Relaxed surfaces of NiCuZn2 (P4/mmm)

Miller indices refer to the conventional cell with roughly a = 3.8 Å, c = 3.2 Å. A slab's termination, or an adsorbate's site, needn't be the most stable one. Unless it was free, the lattice is the bulk crystal's, which may come from another functional.

A (111) slab (5 Cu, 5 Ni and 10 Zn atoms), relaxed in r2SCAN:
20
Lattice="5.0556 0 0 2.231 4.5367 0 0 0 22.5039" pbc="T T F"
Zn 2.548 0.015 6.949
Zn 1.138 2.28 6.949
Cu 3.674 2.288 7.102
Ni 0.012 0.007 7.242
Cu 1.426 0.888 9.144
Ni 5.08 3.163 9.13
Zn 3.933 0.895 9.187
Zn 2.538 3.135 9.187
Ni 2.825 1.759 11.252
Zn 5.352 1.759 11.252
Zn 3.94 4.027 11.252
Cu 6.468 4.027 11.252
Zn 3.111 0.383 13.317
Zn 1.716 2.623 13.317
Ni 0.569 0.355 13.374
Cu 4.224 2.63 13.36
Ni 5.637 3.51 15.262
Cu 1.975 1.23 15.402
Zn 4.511 1.237 15.555
Zn 3.101 3.503 15.555

A (111) slab with H added as an adsorbate (15 Cu, 1 H, 15 Ni and 30 Zn atoms), relaxed in r2SCAN with the first 36 atoms held:
61
Lattice="7.2866 4.5367 0 -0.5936 9.0734 0 0 0 22.5039" pbc="T T F"
Zn 1.138 2.28 5.699
Zn -0.276 4.551 5.699
Zn 4.779 4.551 5.699
Zn 3.369 6.817 5.699
Zn 1.955 9.088 5.699
Zn 5.6 11.354 5.699
Cu 3.674 2.288 5.852
Cu 0.85 6.824 5.852
Cu 5.905 6.824 5.852
Ni 0.012 0.007 5.992
Ni 2.243 4.544 5.992
Ni 4.474 9.081 5.992
Cu 1.426 0.888 7.894
Zn 2.538 3.135 7.937
Ni 0.024 3.163 7.88
Ni 5.08 3.163 7.88
Zn 1.108 5.431 7.937
Cu 3.657 5.424 7.894
Zn 6.164 5.431 7.937
Zn -0.286 7.671 7.937
Ni 2.255 7.699 7.88
Zn 4.769 7.671 7.937
Zn 3.339 9.968 7.937
Cu 5.888 9.961 7.894
Zn 0.297 1.759 10.002
Ni 2.825 1.759 10.002
Cu 1.412 4.027 10.002
Zn 3.94 4.027 10.002
Cu 6.468 4.027 10.002
Ni 0 6.295 10.002
Zn 2.528 6.295 10.002
Ni 5.056 6.295 10.002
Zn 1.115 8.564 10.002
Cu 3.643 8.564 10.002
Zn 6.171 8.564 10.002
Zn 4.759 10.832 10.002
Zn 2.506 9.451 12.049
Zn 1.712 2.605 12.074
Zn 0.281 4.908 12.065
Ni 2.793 4.883 12.104
Zn 5.33 4.917 12.063
Cu 1.396 7.163 12.112
Zn 3.928 7.164 12.08
Cu 6.446 7.16 12.094
Ni -0.029 9.42 12.131
Ni 5.014 9.423 12.128
Cu 3.62 11.691 12.111
Zn 6.171 11.688 12.059
Ni 0.584 3.486 14.012
Ni 5.622 3.506 14.01
Cu 4.192 5.773 14.148
Ni 2.781 8.086 14.054
Cu 1.369 10.291 14.193
Cu 6.441 10.281 14.151
Zn 3.096 3.516 14.285
Zn 1.679 5.766 14.292
Zn 6.725 5.765 14.297
Zn 0.237 8.011 14.282
Zn 5.341 8.022 14.282
Zn 3.955 10.336 14.3
H 2.463 9.26 15.097

A (111) slab with H added as an adsorbate (15 Cu, 1 H, 15 Ni and 30 Zn atoms), relaxed in r2SCAN with the first 36 atoms held:
61
Lattice="7.2866 4.5367 0 -0.5936 9.0734 0 0 0 22.5039" pbc="T T F"
Zn 1.138 2.28 5.699
Zn -0.276 4.551 5.699
Zn 4.779 4.551 5.699
Zn 3.369 6.817 5.699
Zn 1.955 9.088 5.699
Zn 5.6 11.354 5.699
Cu 3.674 2.288 5.852
Cu 0.85 6.824 5.852
Cu 5.905 6.824 5.852
Ni 0.012 0.007 5.992
Ni 2.243 4.544 5.992
Ni 4.474 9.081 5.992
Cu 1.426 0.888 7.894
Zn 2.538 3.135 7.937
Ni 0.024 3.163 7.88
Ni 5.08 3.163 7.88
Zn 1.108 5.431 7.937
Cu 3.657 5.424 7.894
Zn 6.164 5.431 7.937
Zn -0.286 7.671 7.937
Ni 2.255 7.699 7.88
Zn 4.769 7.671 7.937
Zn 3.339 9.968 7.937
Cu 5.888 9.961 7.894
Zn 0.297 1.759 10.002
Ni 2.825 1.759 10.002
Cu 1.412 4.027 10.002
Zn 3.94 4.027 10.002
Cu 6.468 4.027 10.002
Ni 0 6.295 10.002
Zn 2.528 6.295 10.002
Ni 5.056 6.295 10.002
Zn 1.115 8.564 10.002
Cu 3.643 8.564 10.002
Zn 6.171 8.564 10.002
Zn 4.759 10.832 10.002
Ni 0.558 0.351 12.125
Zn 1.701 2.621 12.058
Zn 0.282 4.916 12.057
Ni 2.792 4.883 12.125
Zn 5.334 4.907 12.058
Cu 1.406 7.171 12.13
Zn 3.937 7.158 12.068
Cu 6.435 7.161 12.106
Zn 2.512 9.447 12.068
Ni 5.029 9.426 12.119
Cu 3.617 11.688 12.106
Zn 6.173 11.694 12.057
Ni 0.541 3.496 14.011
Ni 5.013 12.553 14.011
Cu 1.918 1.233 14.134
Cu 4.184 5.714 14.134
Ni 2.804 8.041 14.057
Cu 6.416 10.29 14.137
Zn 3.062 3.477 14.303
Zn 6.703 5.749 14.303
Zn 1.659 5.755 14.299
Zn 0.247 8.023 14.299
Zn 5.32 8.01 14.306
Zn 3.887 10.313 14.306
H 3.611 8.544 15.271

A (111) slab with CH3 added as an adsorbate (1 C, 15 Cu, 3 H, 15 Ni and 30 Zn atoms), relaxed in r2SCAN with the first 36 atoms held:
64
Lattice="7.2866 4.5367 0 -0.5936 9.0734 0 0 0 22.5039" pbc="T T F"
Zn 1.138 2.28 5.699
Zn -0.276 4.551 5.699
Zn 4.779 4.551 5.699
Zn 3.369 6.817 5.699
Zn 1.955 9.088 5.699
Zn 5.6 11.354 5.699
Cu 3.674 2.288 5.852
Cu 0.85 6.824 5.852
Cu 5.905 6.824 5.852
Ni 0.012 0.007 5.992
Ni 2.243 4.544 5.992
Ni 4.474 9.081 5.992
Cu 1.426 0.888 7.894
Zn 2.538 3.135 7.937
Ni 0.024 3.163 7.88
Ni 5.08 3.163 7.88
Zn 1.108 5.431 7.937
Cu 3.657 5.424 7.894
Zn 6.164 5.431 7.937
Zn -0.286 7.671 7.937
Ni 2.255 7.699 7.88
Zn 4.769 7.671 7.937
Zn 3.339 9.968 7.937
Cu 5.888 9.961 7.894
Zn 0.297 1.759 10.002
Ni 2.825 1.759 10.002
Cu 1.412 4.027 10.002
Zn 3.94 4.027 10.002
Cu 6.468 4.027 10.002
Ni 0 6.295 10.002
Zn 2.528 6.295 10.002
Ni 5.056 6.295 10.002
Zn 1.115 8.564 10.002
Cu 3.643 8.564 10.002
Zn 6.171 8.564 10.002
Zn 4.759 10.832 10.002
Ni 0.547 0.34 12.121
Zn 1.694 2.612 12.053
Cu 4.214 2.624 12.125
Zn 0.266 4.905 12.055
Ni 2.784 4.88 12.119
Zn 5.324 4.881 12.093
Cu 1.372 7.146 12.087
Zn 3.925 7.148 12.055
Cu 6.425 7.151 12.087
Zn 2.498 9.441 12.054
Ni 5.014 9.419 12.12
Zn 6.136 11.697 12.093
Ni 0.515 3.477 14.007
Ni 2.754 8.002 14.007
Cu 1.924 1.198 14.138
Cu 4.126 5.757 14.13
Cu 6.394 10.235 14.13
Ni 5.586 3.478 14.199
Zn 3.014 3.466 14.265
Zn 1.623 5.736 14.302
Zn 6.697 5.773 14.251
Zn 0.255 7.999 14.251
Zn 5.269 7.998 14.302
Zn 3.847 10.249 14.265
C 5.764 3.596 16.167
H 6.634 4.141 16.543
H 4.875 4.087 16.567
H 5.221 11.656 16.569

A (111) slab with CH3 added as an adsorbate (1 C, 15 Cu, 3 H, 15 Ni and 30 Zn atoms), relaxed in r2SCAN with the first 36 atoms held:
64
Lattice="7.2866 4.5367 0 -0.5936 9.0734 0 0 0 22.5039" pbc="T T F"
Zn 1.138 2.28 5.699
Zn -0.276 4.551 5.699
Zn 4.779 4.551 5.699
Zn 3.369 6.817 5.699
Zn 1.955 9.088 5.699
Zn 5.6 11.354 5.699
Cu 3.674 2.288 5.852
Cu 0.85 6.824 5.852
Cu 5.905 6.824 5.852
Ni 0.012 0.007 5.992
Ni 2.243 4.544 5.992
Ni 4.474 9.081 5.992
Cu 1.426 0.888 7.894
Zn 2.538 3.135 7.937
Ni 0.024 3.163 7.88
Ni 5.08 3.163 7.88
Zn 1.108 5.431 7.937
Cu 3.657 5.424 7.894
Zn 6.164 5.431 7.937
Zn -0.286 7.671 7.937
Ni 2.255 7.699 7.88
Zn 4.769 7.671 7.937
Zn 3.339 9.968 7.937
Cu 5.888 9.961 7.894
Zn 0.297 1.759 10.002
Ni 2.825 1.759 10.002
Cu 1.412 4.027 10.002
Zn 3.94 4.027 10.002
Cu 6.468 4.027 10.002
Ni 0 6.295 10.002
Zn 2.528 6.295 10.002
Ni 5.056 6.295 10.002
Zn 1.115 8.564 10.002
Cu 3.643 8.564 10.002
Zn 6.171 8.564 10.002
Zn 4.759 10.832 10.002
Zn 3.921 7.139 12.049
Zn 1.667 2.623 12.106
Zn 0.262 4.895 12.074
Ni 2.778 4.87 12.118
Zn 5.329 4.893 12.058
Cu 1.369 7.139 12.1
Cu 6.442 7.152 12.123
Ni -0.042 9.407 12.09
Zn 2.489 9.442 12.057
Ni 5.013 9.407 12.131
Cu 3.606 11.679 12.076
Zn 6.158 11.659 12.081
Ni 2.745 8.015 14.003
Ni 5.006 12.532 14.011
Ni 0.49 3.557 14.133
Cu 4.173 5.706 14.139
Cu 1.336 10.266 14.142
Zn 3.092 3.441 14.239
Zn 5.217 7.969 14.237
Cu 6.383 10.248 14.203
Zn 6.693 5.73 14.271
Zn 1.685 5.768 14.267
Zn 0.222 8.028 14.267
Zn 3.859 10.271 14.29
C 0.369 4.628 15.905
H 0.378 3.614 16.325
H 6.748 9.656 16.283
H 1.205 5.157 16.382

A (111) slab with CH3 added as an adsorbate (1 C, 15 Cu, 3 H, 15 Ni and 30 Zn atoms), relaxed in r2SCAN with the first 36 atoms held:
64
Lattice="7.2866 4.5367 0 -0.5936 9.0734 0 0 0 22.5039" pbc="T T F"
Zn 1.138 2.28 5.699
Zn -0.276 4.551 5.699
Zn 4.779 4.551 5.699
Zn 3.369 6.817 5.699
Zn 1.955 9.088 5.699
Zn 5.6 11.354 5.699
Cu 3.674 2.288 5.852
Cu 0.85 6.824 5.852
Cu 5.905 6.824 5.852
Ni 0.012 0.007 5.992
Ni 2.243 4.544 5.992
Ni 4.474 9.081 5.992
Cu 1.426 0.888 7.894
Zn 2.538 3.135 7.937
Ni 0.024 3.163 7.88
Ni 5.08 3.163 7.88
Zn 1.108 5.431 7.937
Cu 3.657 5.424 7.894
Zn 6.164 5.431 7.937
Zn -0.286 7.671 7.937
Ni 2.255 7.699 7.88
Zn 4.769 7.671 7.937
Zn 3.339 9.968 7.937
Cu 5.888 9.961 7.894
Zn 0.297 1.759 10.002
Ni 2.825 1.759 10.002
Cu 1.412 4.027 10.002
Zn 3.94 4.027 10.002
Cu 6.468 4.027 10.002
Ni 0 6.295 10.002
Zn 2.528 6.295 10.002
Ni 5.056 6.295 10.002
Zn 1.115 8.564 10.002
Cu 3.643 8.564 10.002
Zn 6.171 8.564 10.002
Zn 4.759 10.832 10.002
Ni 0.543 0.342 12.126
Zn 1.686 2.608 12.085
Zn 0.269 4.87 12.114
Ni 2.771 4.879 12.102
Zn 5.318 4.911 12.062
Cu 1.38 7.147 12.085
Zn 3.917 7.158 12.055
Cu 6.432 7.153 12.114
Ni 5.007 9.428 12.089
Zn 2.477 9.458 12.087
Cu 3.617 11.69 12.081
Zn 6.167 11.674 12.054
Ni 2.768 8.047 14.014
Ni 5.052 12.568 14.001
Cu 4.186 5.795 14.142
Cu 6.409 10.292 14.149
Cu 1.955 1.232 14.219
Ni 0.599 3.422 14.152
Zn 3.171 3.535 14.222
Zn 5.271 8.058 14.24
Zn 6.692 5.742 14.277
Zn 1.671 5.77 14.273
Zn 0.263 8.005 14.275
Zn 3.901 10.311 14.283
C 0.745 2.357 15.938
H 1.641 1.853 16.322
H -0.11 1.852 16.403
H 0.761 3.373 16.354
